Relaxed structures from a DFT study of In(NMe2)3 adsorbed on bare bixbyite In2O3(111)

They can include metastable forms and reference structures, such as a clean host or a free molecule. Learned potentials proposed many of the starting structures, and made any amorphous part.

A slab (C6H18In49N3O72), relaxed in r2SCAN+rVV10 with the first 40 atoms held:
148
Lattice="14.3236 0 0 -7.1618 12.4046 0 0 0 32" pbc="T T F"
O -0.072 6.263 5
O 1.769 9.211 5
O -1.705 9.331 5
O 3.417 6.011 5.369
O -3.668 6.436 5.37
O 0.243 12.359 5.369
O 10.505 0.03 5.508
O 8.788 2.981 5.468
O 1.933 3.287 5.507
O 5.347 3.3 5.468
O 7.343 6.12 5.468
O 9.039 9.083 5.508
In -0.003 8.268 5.784
In 6.966 1.944 5.857
In 9.152 5.06 5.857
In 5.36 5.396 5.857
In -1.804 5.543 5.966
In 3.259 8.071 5.965
In -1.462 11.191 5.966
In 10.611 2.016 6.104
In 3.6 2.203 6.105
In 1.517 5.307 6.093
In 7.268 8.181 6.105
In -3.327 8.433 6.094
In 1.802 11.065 6.093
In 0.326 2.225 6.333
In -5.4 11.005 6.333
In 5.066 11.575 6.333
O 1.904 0.682 6.372
O 12.775 1.308 6.37
O 6.798 10.41 6.373
O 5.116 0.781 6.595
O 11.085 4.04 6.595
O 5.277 7.579 6.595
O -0.346 4.232 6.854
O 3.665 9.989 6.854
O -3.326 10.585 6.854
O 1.596 7.308 7.069
O -1.633 7.364 7.07
O 0.03 10.133 7.069
O 7.225 2.205 7.947
O 8.795 5.138 7.948
O 5.427 5.054 7.964
O 10.519 1.806 8.232
O 3.464 2.387 8.233
O 7.479 8.203 8.226
O -3.911 8.29 8.35
O 1.924 4.877 8.376
O 1.974 11.626 8.37
O 0.318 2.008 8.475
O -5.603 11.143 8.463
O 5.279 11.68 8.466
In 5.341 1.285 8.74
In 10.525 3.975 8.745
In 2.043 0.826 8.827
In 12.594 1.361 8.817
In 5.576 7.115 8.766
In 6.848 10.215 8.809
In 7.153 4.129 8.967
In -0.004 4.173 9.009
In -3.596 10.328 8.96
In 3.57 10.324 8.973
In 1.764 6.922 9.112
In 8.967 6.976 9.144
In -2.026 7.426 9.128
In 0.307 10.435 9.13
In 8.712 1.135 9.18
In 3.782 4.277 9.209
O -1.594 9.523 9.444
O -1.927 3.396 9.563
O -0.249 6.324 9.609
O 1.894 8.968 9.558
O 5.182 9.03 9.556
O -3.26 12.372 9.58
O 6.818 0.079 9.679
O 10.848 5.879 9.658
O 3.779 6.436 9.789
O 5.521 3.091 9.972
O 8.867 3.214 9.988
O 7.097 6.071 9.96
O 1.617 0.89 10.88
O 12.73 0.955 10.873
O 7.137 10.525 10.866
O 0.329 4.064 11.148
O -3.864 10.085 11.078
O 3.522 10.711 11.08
O 9.041 0.676 11.331
O 3.251 4.179 11.339
O 9.18 7.478 11.304
O 0.304 10.313 11.428
O -1.971 7.58 11.564
In -1.796 9.662 11.568
In 2.11 9.226 11.723
In 7.032 0.066 11.803
In -1.536 2.935 11.832
In -0.391 6.045 11.805
In 10.668 6.048 11.779
In 5.387 9.595 11.809
In -3.848 12.223 11.852
In 11.068 0.191 11.977
In 1.796 2.715 11.963
In 3.794 6.173 11.964
O 1.497 7.053 11.954
In 8.619 9.465 11.98
In 8.961 2.844 12.084
In 5.18 3.139 12.063
In 7.375 6.308 12.056
In 7.163 12.394 12.166
O -2.079 4.896 12.359
O 5.644 5.18 12.44
O 3.897 8.222 12.36
O 6.982 2.096 12.498
O 8.963 4.942 12.478
O -1.901 11.562 12.458
O 3.655 1.801 12.596
O 10.895 2.213 12.619
O 6.935 8.292 12.611
O 5.403 11.443 12.948
O 0.067 1.999 12.96
O -5.467 11.323 12.957
H -0.275 9.887 13.978
In 1.645 7.243 14.087
N 1.788 9.39 14.074
H 2.266 4.15 14.186
N -0.271 6.306 14.206
H -1.363 8.122 14.208
N 3.339 5.973 14.267
H 0.799 11.229 14.349
H 0.27 4.253 14.408
H 3.87 9.39 14.446
H -2.32 6.665 14.503
C 0.626 10.156 14.524
H 3.116 10.977 14.529
H 3.981 3.99 14.587
H 4.788 7.479 14.574
C 3.088 4.611 14.735
C -1.358 7.152 14.704
H -1.399 4.627 14.764
C 2.976 9.915 14.768
C -0.376 4.997 14.873
H 5.336 5.837 14.905
C 4.49 6.524 15.004
H 0.437 10.04 15.599
H 2.835 4.568 15.802
H -1.294 7.317 15.788
H -0.139 5.056 15.943
H 2.876 9.839 15.858
H 4.268 6.649 16.071

A slab (C6H18In49N3O72), relaxed in r2SCAN+rVV10 with the first 40 atoms held:
148
Lattice="14.3236 0 0 -7.1618 12.4046 0 0 0 32" pbc="T T F"
O -0.072 6.263 5
O 1.769 9.211 5
O -1.705 9.331 5
O 3.417 6.011 5.369
O -3.668 6.436 5.37
O 0.243 12.359 5.369
O 10.505 0.03 5.508
O 8.788 2.981 5.468
O 1.933 3.287 5.507
O 5.347 3.3 5.468
O 7.343 6.12 5.468
O 9.039 9.083 5.508
In -0.003 8.268 5.784
In 6.966 1.944 5.857
In 9.152 5.06 5.857
In 5.36 5.396 5.857
In -1.804 5.543 5.966
In 3.259 8.071 5.965
In -1.462 11.191 5.966
In 10.611 2.016 6.104
In 3.6 2.203 6.105
In 1.517 5.307 6.093
In 7.268 8.181 6.105
In -3.327 8.433 6.094
In 1.802 11.065 6.093
In 0.326 2.225 6.333
In -5.4 11.005 6.333
In 5.066 11.575 6.333
O 1.904 0.682 6.372
O 12.775 1.308 6.37
O 6.798 10.41 6.373
O 5.116 0.781 6.595
O 11.085 4.04 6.595
O 5.277 7.579 6.595
O -0.346 4.232 6.854
O 3.665 9.989 6.854
O -3.326 10.585 6.854
O 1.596 7.308 7.069
O -1.633 7.364 7.07
O 0.03 10.133 7.069
O 5.461 5.035 7.943
O 7.214 2.193 7.956
O 8.814 5.155 7.96
O 10.521 1.825 8.233
O 3.467 2.379 8.234
O 7.491 8.207 8.23
O 1.929 4.868 8.365
O -3.904 8.285 8.368
O 1.98 11.655 8.36
O 0.308 1.996 8.472
O -5.598 11.134 8.472
O 5.284 11.679 8.463
In 5.607 7.127 8.74
In 2.041 0.821 8.826
In 5.345 1.285 8.753
In 12.58 1.36 8.803
In 10.526 4.008 8.774
In 6.848 10.215 8.832
In 7.157 4.13 8.965
In -0.002 4.156 8.981
In -3.582 10.325 8.974
In 3.582 10.343 8.967
In 1.735 6.915 9.125
In -2.046 7.413 9.142
In 0.305 10.46 9.109
In 8.716 1.145 9.182
In 3.794 4.282 9.173
In 8.969 6.976 9.185
O -0.317 6.264 9.526
O 1.883 9.024 9.45
O -1.567 9.527 9.474
O -1.935 3.399 9.575
O 5.181 9.031 9.585
O -3.257 12.373 9.583
O 6.826 0.061 9.713
O 3.828 6.447 9.679
O 10.825 5.889 9.79
O 5.512 3.109 9.983
O 8.86 3.206 9.972
O 7.079 6.062 9.972
O 1.615 0.9 10.879
O 12.705 0.939 10.858
O 7.109 10.553 10.886
O 0.309 4.043 11.116
O -3.839 10.085 11.1
O 3.499 10.693 11.091
O 3.227 4.223 11.325
O 9.112 7.542 11.294
O 9.034 0.694 11.351
O 1.638 6.981 11.416
O -1.865 7.571 11.567
In 2.105 9.106 11.586
In -1.76 9.663 11.599
O 0.363 10.26 11.59
In -0.257 6.061 11.717
In 7.045 0.086 11.84
In -1.541 2.921 11.771
In 3.715 6.268 11.802
In -3.839 12.237 11.85
In 10.644 6.221 11.947
In 5.346 9.615 11.87
In 11.043 0.196 11.989
In 1.794 2.731 11.957
In 8.598 9.497 11.978
In 8.944 2.882 12.068
In 5.153 3.208 12.077
In 7.309 6.339 12.066
In 14.313 0.001 12.162
O 8.905 4.966 12.435
O -1.884 11.582 12.449
O 6.96 2.145 12.48
O -2.045 4.892 12.46
O 5.502 5.291 12.484
O 3.812 8.25 12.468
O 3.647 1.833 12.582
O 10.891 2.256 12.594
O 6.895 8.326 12.623
O 0.049 2.015 12.943
O -5.467 11.349 12.956
O 5.38 11.478 12.965
H -2.201 8.495 13.949
H 2.003 5.276 13.977
N 0.057 6.138 13.978
H -0.093 8.247 14.047
H -3.917 8.954 14.046
H 0.658 4.108 14.131
H 1.564 7.616 14.127
N -3.515 6.863 14.188
C 1.007 5.106 14.42
C 0.527 7.442 14.45
C -3.152 8.26 14.429
In -1.942 5.391 14.514
H 8.756 7.218 14.594
H 9.277 5.536 14.794
C 9.577 6.572 14.941
H -0.985 2.525 15.046
H 11.668 2.186 15.514
H 1.132 5.106 15.509
H 0.515 7.514 15.545
H -3.051 8.48 15.5
C 12.594 2.69 15.83
H 9.706 6.769 16.012
N -1.913 4.11 16.107
H 12.951 2.189 16.741
H 10.423 3.912 16.902
C 11.419 4.319 17.145
H -3.019 5.383 17.371
H 11.748 3.824 18.07

A slab (C6H18In49N3O72), relaxed in r2SCAN+rVV10 with the first 40 atoms held:
148
Lattice="14.3236 0 0 -7.1618 12.4046 0 0 0 32" pbc="T T F"
O -0.072 6.263 5
O 1.769 9.211 5
O -1.705 9.331 5
O 3.417 6.011 5.369
O -3.668 6.436 5.37
O 0.243 12.359 5.369
O 10.505 0.03 5.508
O 8.788 2.981 5.468
O 1.933 3.287 5.507
O 5.347 3.3 5.468
O 7.343 6.12 5.468
O 9.039 9.083 5.508
In -0.003 8.268 5.784
In 6.966 1.944 5.857
In 9.152 5.06 5.857
In 5.36 5.396 5.857
In -1.804 5.543 5.966
In 3.259 8.071 5.965
In -1.462 11.191 5.966
In 10.611 2.016 6.104
In 3.6 2.203 6.105
In 1.517 5.307 6.093
In 7.268 8.181 6.105
In -3.327 8.433 6.094
In 1.802 11.065 6.093
In 0.326 2.225 6.333
In -5.4 11.005 6.333
In 5.066 11.575 6.333
O 1.904 0.682 6.372
O 12.775 1.308 6.37
O 6.798 10.41 6.373
O 5.116 0.781 6.595
O 11.085 4.04 6.595
O 5.277 7.579 6.595
O -0.346 4.232 6.854
O 3.665 9.989 6.854
O -3.326 10.585 6.854
O 1.596 7.308 7.069
O -1.633 7.364 7.07
O 0.03 10.133 7.069
O 7.211 2.212 7.974
O 5.47 5.05 7.974
O 8.797 5.139 7.974
O 10.515 1.811 8.231
O 3.47 2.389 8.231
O 7.493 8.201 8.232
O 1.935 4.866 8.379
O -3.918 8.291 8.379
O 1.975 11.648 8.379
O 0.31 1.998 8.456
O -5.589 11.132 8.457
O 5.27 11.675 8.457
In 2.043 0.821 8.806
In 5.348 1.307 8.764
In 12.585 1.359 8.806
In 10.513 3.978 8.763
In 5.617 7.115 8.764
In 6.849 10.22 8.806
In -0.005 4.14 8.964
In -3.576 10.335 8.964
In 3.574 10.33 8.964
In 7.159 4.133 9.056
In 1.738 6.905 9.118
In -2.054 7.443 9.119
In 0.308 10.458 9.118
In 8.715 1.152 9.204
In 3.799 4.277 9.204
In 8.964 6.972 9.204
O -0.316 6.283 9.482
O 1.873 8.989 9.482
O -1.565 9.533 9.482
O -1.936 3.402 9.568
O 5.179 9.027 9.567
O -3.25 12.376 9.567
O 6.83 0.069 9.719
O 10.843 5.881 9.719
O 3.804 6.451 9.719
O 5.481 3.112 10.031
O 8.883 3.191 10.031
O 7.114 6.097 10.032
O 1.59 0.889 10.835
O 12.754 0.933 10.835
O 7.134 10.579 10.835
O 0.333 4.044 11.084
O -3.829 10.09 11.084
O 3.488 10.672 11.084
O 9.047 0.673 11.387
O 3.218 4.229 11.387
O 9.213 7.498 11.387
In -0.34 6.049 11.617
O 1.541 6.956 11.585
O -1.911 7.588 11.584
In 2.088 9.086 11.617
In -1.755 9.671 11.617
O 0.363 10.261 11.585
In 7.044 0.102 11.838
In -1.494 2.954 11.813
In 10.709 6.05 11.838
In 3.725 6.25 11.838
In 5.346 9.634 11.812
In -3.859 12.217 11.812
In 11.093 0.176 11.948
In 1.766 2.705 11.948
In 8.62 9.518 11.948
In 7.159 12.403 12.138
In 9.047 2.791 12.168
In 5.053 3.171 12.168
In 7.379 6.439 12.169
O 3.558 1.758 12.549
O 6.944 2.187 12.462
O 11.017 2.202 12.549
O 8.954 4.92 12.464
O -1.945 4.977 12.451
O 5.58 5.294 12.462
O 3.82 8.232 12.451
O 6.903 8.44 12.549
O -1.882 11.597 12.45
O 0.061 1.998 12.946
O -5.464 11.349 12.945
O 5.396 11.458 12.946
In 7.16 4.131 14.306
N 8.841 2.819 14.526
N 5.183 3.332 14.527
N 7.452 6.243 14.528
H 7.756 1.016 14.585
H 4.163 5.173 14.589
H 9.556 6.203 14.597
H 5.742 1.306 14.658
H 10.32 4.313 14.655
H 5.418 6.775 14.655
H 9.505 0.86 14.888
H 3.156 3.736 14.892
H 8.817 7.797 14.89
C 8.615 1.481 15.068
H 4.066 1.633 15.053
H 10.87 2.698 15.056
C 4.138 4.197 15.071
C 8.722 6.717 15.074
H 6.539 8.062 15.052
C 5.085 2.013 15.161
C 10.033 3.394 15.161
C 6.357 6.989 15.16
H 8.44 1.484 16.152
H 5.337 2.047 16.23
H 9.876 3.598 16.229
H 4.23 4.347 16.155
H 8.802 6.568 16.159
H 6.259 6.755 16.229
